Relaxed structures: Pna21 BeSiN2(100) on I41/a NbO2(100)

3 cells of BeSiN2(100) on 1 of NbO2(100), with [010] along [001]; the film is strained by +4.3% and −2.4% in the plane and −0.5% along its normal. The learned potential PET-MAD placed the film on the substrate, for up to three pairs of terminations. DFT then relaxed up to 6 Å on each side of the interface, with the rest of the substrate held and the rest of the film rigid, and the same atoms of each slab alone.

The strained slab of Pna21 BeSiN2(100) alone (42 Be, 84 N and 42 Si atoms), relaxed in r2SCAN+rVV10:
168
Lattice="5.9858 0 0 0 13.6852 0 0 0 28.8" pbc="T T F"
N 2.189 1.203 6.641
N 2.189 5.764 6.641
N 2.189 10.326 6.641
N 5.171 1.182 6.659
N 5.171 5.743 6.659
N 5.171 10.305 6.659
Be 2.195 2.752 6.83
Be 2.195 7.313 6.83
Be 2.195 11.875 6.83
Si 5.196 2.804 6.856
Si 5.196 7.366 6.856
Si 5.196 11.928 6.856
Be 0.766 0.637 7.273
Si 3.621 0.668 7.308
N 3.708 3.478 7.303
Be 0.766 5.199 7.273
Si 3.621 5.23 7.308
N 3.708 8.04 7.303
Be 0.766 9.76 7.272
Si 3.621 9.792 7.308
N 3.708 12.602 7.303
N 0.69 3.46 7.386
N 0.69 8.022 7.386
N 0.69 12.584 7.387
N 3.69 1.147 9.047
N 3.69 5.709 9.047
N 3.69 10.271 9.047
N 0.736 1.181 9.125
Si 0.721 2.901 9.082
Be 3.701 2.868 9.1
N 0.736 5.743 9.125
Be 3.701 7.43 9.1
Si 0.721 7.463 9.082
N 0.735 10.304 9.125
Si 0.721 12.025 9.082
Be 3.701 11.992 9.1
N 2.194 3.459 9.824
N 2.194 8.021 9.824
N 2.194 12.583 9.824
Si 2.225 0.645 9.859
Be 5.198 0.624 9.857
N 5.233 3.441 9.856
Si 2.225 5.207 9.859
Be 5.198 5.186 9.857
N 5.233 8.003 9.856
Be 5.198 9.748 9.857
Si 2.225 9.768 9.859
N 5.233 12.565 9.856
N 2.25 1.155 11.522
Be 2.215 2.894 11.511
Si 5.213 2.908 11.513
N 2.25 5.717 11.522
Be 2.215 7.455 11.511
Si 5.213 7.47 11.513
N 2.25 10.279 11.522
Be 2.215 12.017 11.511
Si 5.213 12.032 11.513
N 5.172 1.173 11.556
N 5.172 5.734 11.556
N 5.172 10.296 11.556
Be 0.721 0.606 12.343
Si 3.706 0.626 12.344
N 0.688 3.433 12.331
N 3.744 3.45 12.302
Be 0.721 5.168 12.343
Si 3.706 5.188 12.344
N 0.688 7.995 12.331
N 3.744 8.012 12.302
Be 0.721 9.73 12.343
Si 3.706 9.749 12.344
N 0.688 12.557 12.331
N 3.744 12.573 12.302
N 0.751 1.173 14.025
N 3.678 1.157 13.994
Si 0.714 2.91 13.984
Be 3.715 2.89 13.986
N 0.751 5.734 14.025
N 3.678 5.719 13.994
Si 0.714 7.471 13.984
Be 3.715 7.452 13.986
N 0.751 10.296 14.025
N 3.678 10.281 13.994
Si 0.714 12.033 13.984
Be 3.715 12.014 13.986
Si 2.221 0.626 14.815
Be 5.207 0.613 14.816
N 5.244 3.435 14.806
N 2.181 3.452 14.771
Si 2.221 5.188 14.815
Be 5.207 5.175 14.816
N 2.181 8.014 14.771
N 5.244 7.997 14.806
Si 2.221 9.749 14.815
Be 5.207 9.736 14.816
N 2.181 12.576 14.771
N 5.244 12.559 14.806
N 2.25 1.155 16.467
N 5.172 1.173 16.501
Be 2.215 2.894 16.455
Si 5.213 2.908 16.458
N 2.25 5.717 16.467
N 5.172 5.734 16.501
Be 2.215 7.455 16.455
Si 5.213 7.47 16.458
N 2.25 10.279 16.467
N 5.172 10.296 16.501
Be 2.215 12.017 16.455
Si 5.213 12.032 16.458
N 3.744 3.45 17.246
N 3.744 8.012 17.246
N 3.744 12.573 17.246
Be 0.721 0.606 17.287
Si 3.706 0.626 17.288
N 0.688 3.433 17.275
Be 0.721 5.168 17.287
Si 3.706 5.188 17.288
N 0.688 7.995 17.275
Be 0.721 9.73 17.287
Si 3.706 9.749 17.288
N 0.688 12.557 17.275
N 3.684 1.159 18.946
Si 0.712 2.923 18.931
Be 3.72 2.902 18.938
N 3.684 5.721 18.946
Si 0.712 7.485 18.931
Be 3.72 7.464 18.938
N 3.684 10.282 18.946
Si 0.712 12.047 18.931
Be 3.72 12.025 18.938
N 0.74 1.177 18.97
N 0.74 5.739 18.97
N 0.74 10.301 18.97
Si 2.208 0.617 19.71
Be 5.222 0.585 19.673
N 5.232 3.426 19.747
N 2.198 3.461 19.667
Be 5.222 5.147 19.673
Si 2.208 5.179 19.71
N 2.198 8.022 19.667
N 5.232 7.988 19.747
Si 2.208 9.741 19.71
Be 5.222 9.708 19.673
N 5.232 12.549 19.747
N 2.198 12.584 19.667
N 2.243 1.169 21.407
N 2.243 5.731 21.407
N 2.243 10.292 21.407
N 5.216 1.193 21.504
Be 2.167 2.905 21.533
Si 5.301 2.944 21.477
N 5.216 5.755 21.504
Be 2.167 7.467 21.533
Si 5.301 7.506 21.477
N 5.216 10.317 21.504
Be 2.167 12.029 21.533
Si 5.301 12.068 21.477
Si 3.726 0.512 21.929
Si 3.726 5.074 21.929
Si 3.726 9.636 21.929
Be 0.734 0.456 21.953
Be 0.734 5.018 21.953
Be 0.734 9.58 21.953
N 3.748 3.451 22.129
N 3.748 8.013 22.129
N 3.748 12.575 22.129
N 0.746 3.474 22.153
N 0.746 8.035 22.153
N 0.746 12.597 22.153

The interface (42 Be, 84 N, 64 Nb, 128 O and 42 Si atoms), relaxed in r2SCAN+rVV10:
360
Lattice="5.9858 0 0 0 13.6852 0 0 0 57.6" pbc="T T F"
O 2.233 5.157 7.222
O 5.246 5.159 7.187
O 2.253 11.996 7.223
O 5.226 12.002 7.187
O 0.7 0.311 8.246
O 3.791 7.154 8.248
O 3.783 0.438 8.344
O 0.696 3.177 8.277
Nb 3.761 5 8.346
O 0.705 7.281 8.345
O 3.791 10.02 8.278
Nb 0.722 11.843 8.345
O 3.759 3.042 8.377
Nb 0.733 5.329 8.406
O 0.723 9.885 8.379
Nb 3.751 12.172 8.407
Nb 2.052 1.737 8.684
Nb 2.44 8.581 8.68
Nb 5.388 1.738 8.857
Nb 5.089 8.579 8.862
O 5.229 5.137 9.807
O 2.248 5.172 9.822
O 2.238 12.019 9.821
O 5.244 11.978 9.807
O 2.506 1.6 10.479
O 1.983 8.455 10.477
O 5.174 1.679 10.666
O 5.3 8.516 10.671
Nb 0.946 1.758 11.895
O 3.784 3.545 11.897
O 0.76 3.716 11.853
Nb 2.452 5.073 11.867
O 0.725 6.392 11.904
O 3.836 6.625 11.906
Nb 3.54 8.605 11.893
O 0.708 10.391 11.897
O 3.723 10.561 11.851
Nb 2.036 11.924 11.868
O 3.765 13.233 11.905
O 0.636 13.468 11.906
Nb 3.626 1.474 12.082
Nb 5.11 5.058 12.079
Nb 0.864 8.317 12.08
Nb 5.362 11.897 12.079
O 5.222 1.717 13.308
O 5.253 8.56 13.308
O 2.31 1.705 13.496
O 2.179 8.548 13.496
O 2.179 5.137 13.834
O 2.31 11.98 13.834
O 5.253 5.126 14.021
O 5.222 11.968 14.021
Nb 5.391 1.716 15.227
Nb 5.084 8.559 15.227
O 0.683 0.169 15.37
O 3.756 0.357 15.382
O 3.749 3.09 15.379
O 0.698 3.247 15.374
Nb 3.562 5.001 15.376
Nb 0.902 5.28 15.381
O 3.807 7.011 15.37
O 0.733 7.2 15.382
O 0.74 9.933 15.379
O 3.792 10.089 15.374
Nb 0.927 11.843 15.376
Nb 3.587 12.123 15.381
Nb 2.066 1.711 15.507
Nb 2.424 8.554 15.507
O 5.246 5.128 16.755
O 5.229 11.971 16.755
O 2.194 5.133 16.911
O 2.295 11.976 16.911
O 5.187 1.71 17.261
O 5.288 8.552 17.261
O 2.253 1.714 17.417
O 2.236 8.557 17.417
Nb 5.059 5.131 18.665
Nb 5.416 11.974 18.665
Nb 3.895 1.562 18.791
Nb 0.569 1.842 18.796
O 3.69 3.596 18.798
O 0.756 3.753 18.793
O 0.763 6.486 18.79
O 3.676 6.674 18.802
Nb 0.595 8.405 18.791
Nb 3.92 8.685 18.796
O 0.799 10.439 18.798
O 3.733 10.595 18.793
O 3.726 13.328 18.79
O 0.814 13.516 18.802
Nb 2.398 5.126 18.945
Nb 2.091 11.969 18.945
O 2.26 1.717 20.15
O 2.229 8.56 20.15
O 5.172 1.705 20.338
O 5.303 8.548 20.338
O 5.303 5.137 20.676
O 5.172 11.98 20.676
O 2.229 5.126 20.864
O 2.26 11.968 20.864
Nb 2.091 1.716 22.069
Nb 2.398 8.559 22.069
O 0.814 0.169 22.212
O 3.726 0.357 22.224
O 3.733 3.09 22.221
O 0.799 3.247 22.217
Nb 3.92 5.001 22.219
Nb 0.595 5.28 22.224
O 3.676 7.011 22.212
O 0.763 7.2 22.224
O 0.756 9.933 22.221
O 3.69 10.089 22.217
Nb 0.569 11.843 22.219
Nb 3.895 12.123 22.224
Nb 5.416 1.711 22.349
Nb 5.059 8.554 22.349
O 2.236 5.128 23.597
O 2.253 11.971 23.597
O 5.288 5.133 23.754
O 5.187 11.976 23.754
O 2.295 1.71 24.103
O 2.194 8.552 24.103
O 5.229 1.714 24.26
O 5.246 8.557 24.26
Nb 2.424 5.131 25.508
Nb 2.066 11.974 25.508
Nb 3.587 1.562 25.634
Nb 0.927 1.842 25.638
O 3.792 3.596 25.64
O 0.74 3.753 25.636
O 0.733 6.486 25.633
O 3.807 6.674 25.645
Nb 0.902 8.405 25.634
Nb 3.562 8.685 25.638
O 0.698 10.439 25.64
O 3.749 10.595 25.636
O 3.756 13.328 25.633
O 0.683 13.516 25.645
Nb 5.084 5.126 25.788
Nb 5.391 11.969 25.788
O 5.222 1.717 26.993
O 5.253 8.56 26.993
O 2.31 1.705 27.181
O 2.179 8.548 27.181
O 2.179 5.137 27.519
O 2.31 11.98 27.519
O 5.253 5.126 27.707
O 5.222 11.968 27.707
Nb 5.384 1.706 28.928
Nb 5.093 8.551 28.915
O 0.765 9.919 28.867
O 3.767 10.091 28.91
O 0.682 3.223 29.049
O 3.838 6.953 29.007
Nb 0.906 11.792 28.99
Nb 3.569 12.108 29.046
O 0.732 0.202 29.066
O 3.757 0.387 29.144
O 3.773 3.044 29.123
Nb 3.591 5.001 29.135
Nb 0.89 5.247 29.142
O 0.744 7.181 29.11
Nb 2.458 8.515 29.066
Nb 2.09 1.735 29.299
O 5.251 11.882 30.274
O 5.244 5.034 30.523
O 2.234 11.774 30.486
O 2.213 5.21 30.703
O 2.062 8.929 30.925
O 5.44 8.859 30.891
O 5.295 1.823 31.25
O 2.246 1.87 31.253
O 0.822 13.303 31.795
O 3.71 13.338 31.842
Nb 3.752 8.837 31.948
Nb 5.286 12.242 32.146
O 3.721 6.914 32.199
O 3.774 10.84 32.31
O 0.707 6.764 32.399
Nb 0.776 8.673 32.369
Nb 5.091 5.367 32.544
O 0.711 10.855 32.46
Nb 2.248 12.161 32.629
Nb 3.898 1.723 32.688
O 3.668 3.758 32.662
Nb 2.391 5.38 32.709
Nb 0.703 1.854 32.792
O 0.834 3.802 32.778
O 2.324 8.911 33.435
O 5.294 0.221 33.538
O 5.166 8.941 33.459
O 2.219 0.283 33.557
N 5.111 2.377 34.738
N 2.267 11.58 34.708
Si 5.195 4.137 34.83
N 2.22 6.656 34.798
N 2.197 2.356 34.89
Be 2.233 8.402 34.944
N 5.173 11.55 34.895
N 5.15 6.784 34.994
Si 5.163 8.492 35.044
Be 2.224 13.293 35.038
Si 5.214 13.239 35.069
Be 2.182 3.905 35.297
Be 0.714 10.912 35.557
Si 3.666 10.936 35.579
Be 0.786 1.792 35.727
Si 3.659 1.845 35.673
N 0.673 4.539 35.748
N 3.704 4.537 35.728
Be 0.737 6.265 35.663
Si 3.638 6.271 35.689
N 0.679 9.121 35.683
N 3.703 9.161 35.693
N 0.696 0.087 35.794
N 3.745 0.113 35.767
N 3.648 11.431 37.296
N 0.726 2.322 37.418
N 3.678 2.316 37.367
Be 3.703 4.031 37.408
Si 0.672 4.056 37.403
N 0.734 6.881 37.4
N 3.642 6.859 37.354
Si 0.71 8.618 37.362
Be 3.677 8.606 37.369
N 0.745 11.441 37.366
Si 0.717 13.173 37.41
Be 3.695 13.167 37.386
N 2.17 9.165 38.15
Be 5.186 10.882 38.147
N 2.181 0.042 38.175
N 5.23 0.019 38.191
Si 2.214 1.78 38.19
Be 5.19 1.752 38.193
N 2.154 4.598 38.162
N 5.207 4.595 38.189
Si 2.197 6.341 38.187
Be 5.179 6.338 38.173
N 5.227 9.148 38.171
Si 2.214 10.904 38.163
N 2.232 2.304 39.839
Be 2.197 4.042 39.827
Si 5.195 4.057 39.83
N 2.232 6.866 39.839
Be 2.197 8.604 39.827
Si 5.195 8.619 39.83
N 2.232 11.427 39.839
Be 2.197 13.166 39.827
Si 5.195 13.181 39.83
N 5.154 2.321 39.873
N 5.154 6.883 39.873
N 5.154 11.445 39.873
N 0.67 0.02 40.647
N 3.726 0.037 40.618
N 0.67 4.582 40.647
N 3.726 4.599 40.618
N 0.67 9.144 40.647
N 3.726 9.161 40.618
Be 0.703 1.755 40.659
Si 3.688 1.774 40.66
Be 0.703 6.317 40.659
Si 3.688 6.336 40.66
Be 0.703 10.878 40.659
Si 3.688 10.898 40.66
N 0.733 2.321 42.342
N 3.66 2.306 42.31
Be 3.697 4.039 42.302
Si 0.696 4.059 42.3
N 0.733 6.883 42.342
N 3.66 6.868 42.31
Si 0.696 8.62 42.3
Be 3.697 8.601 42.302
N 0.733 11.445 42.342
N 3.66 11.429 42.31
Si 0.696 13.182 42.3
Be 3.697 13.162 42.302
N 2.163 0.039 43.087
N 5.226 0.022 43.122
Si 2.203 1.775 43.131
Be 5.189 1.761 43.132
N 2.163 4.601 43.087
N 5.226 4.584 43.122
Si 2.203 6.336 43.131
Be 5.189 6.323 43.132
N 5.226 9.146 43.122
N 2.163 9.163 43.087
Si 2.203 10.898 43.131
Be 5.189 10.885 43.132
N 2.232 2.304 44.783
N 5.154 2.321 44.817
Be 2.197 4.042 44.772
Si 5.195 4.057 44.774
N 2.232 6.866 44.783
N 5.154 6.883 44.817
Be 2.197 8.604 44.772
Si 5.195 8.619 44.774
N 2.232 11.427 44.783
N 5.154 11.445 44.817
Be 2.197 13.166 44.772
Si 5.195 13.181 44.774
N 0.67 0.02 45.592
N 3.726 0.037 45.562
Be 0.703 1.755 45.603
Si 3.688 1.774 45.604
N 0.67 4.582 45.592
N 3.726 4.599 45.562
Be 0.703 6.317 45.603
Si 3.688 6.336 45.604
N 0.67 9.144 45.592
N 3.726 9.161 45.562
Be 0.703 10.878 45.603
Si 3.688 10.898 45.604
Si 0.694 4.072 47.247
Si 0.694 8.634 47.247
Si 0.694 13.195 47.247
N 0.722 2.326 47.286
N 3.666 2.308 47.262
Be 3.701 4.051 47.255
N 0.722 6.888 47.286
N 3.666 6.869 47.262
Be 3.701 8.612 47.255
N 0.722 11.45 47.286
N 3.666 11.431 47.262
Be 3.701 13.174 47.255
N 2.18 0.048 47.983
Be 5.204 1.734 47.989
Si 2.19 1.766 48.027
N 2.18 4.609 47.983
Si 2.19 6.328 48.027
Be 5.204 6.295 47.989
N 2.18 9.171 47.983
Si 2.19 10.889 48.027
Be 5.204 10.857 47.989
N 5.214 0.013 48.063
N 5.214 4.575 48.063
N 5.214 9.136 48.063
N 2.225 2.317 49.724
N 2.225 6.879 49.724
N 2.225 11.441 49.724
N 5.198 2.342 49.82
Be 2.15 4.054 49.849
Si 5.283 4.093 49.793
N 5.198 6.904 49.82
Be 2.15 8.616 49.849
Si 5.283 8.655 49.793
N 5.198 11.465 49.82
Be 2.15 13.177 49.849
Si 5.283 13.216 49.793
Si 3.708 1.661 50.245
Si 3.708 6.223 50.245
Si 3.708 10.784 50.245
Be 0.716 1.605 50.27
Be 0.716 6.167 50.27
Be 0.716 10.729 50.27
N 3.73 0.038 50.446
N 3.73 4.6 50.446
N 3.73 9.162 50.446
N 0.728 0.06 50.469
N 0.728 4.622 50.469
N 0.728 9.184 50.469
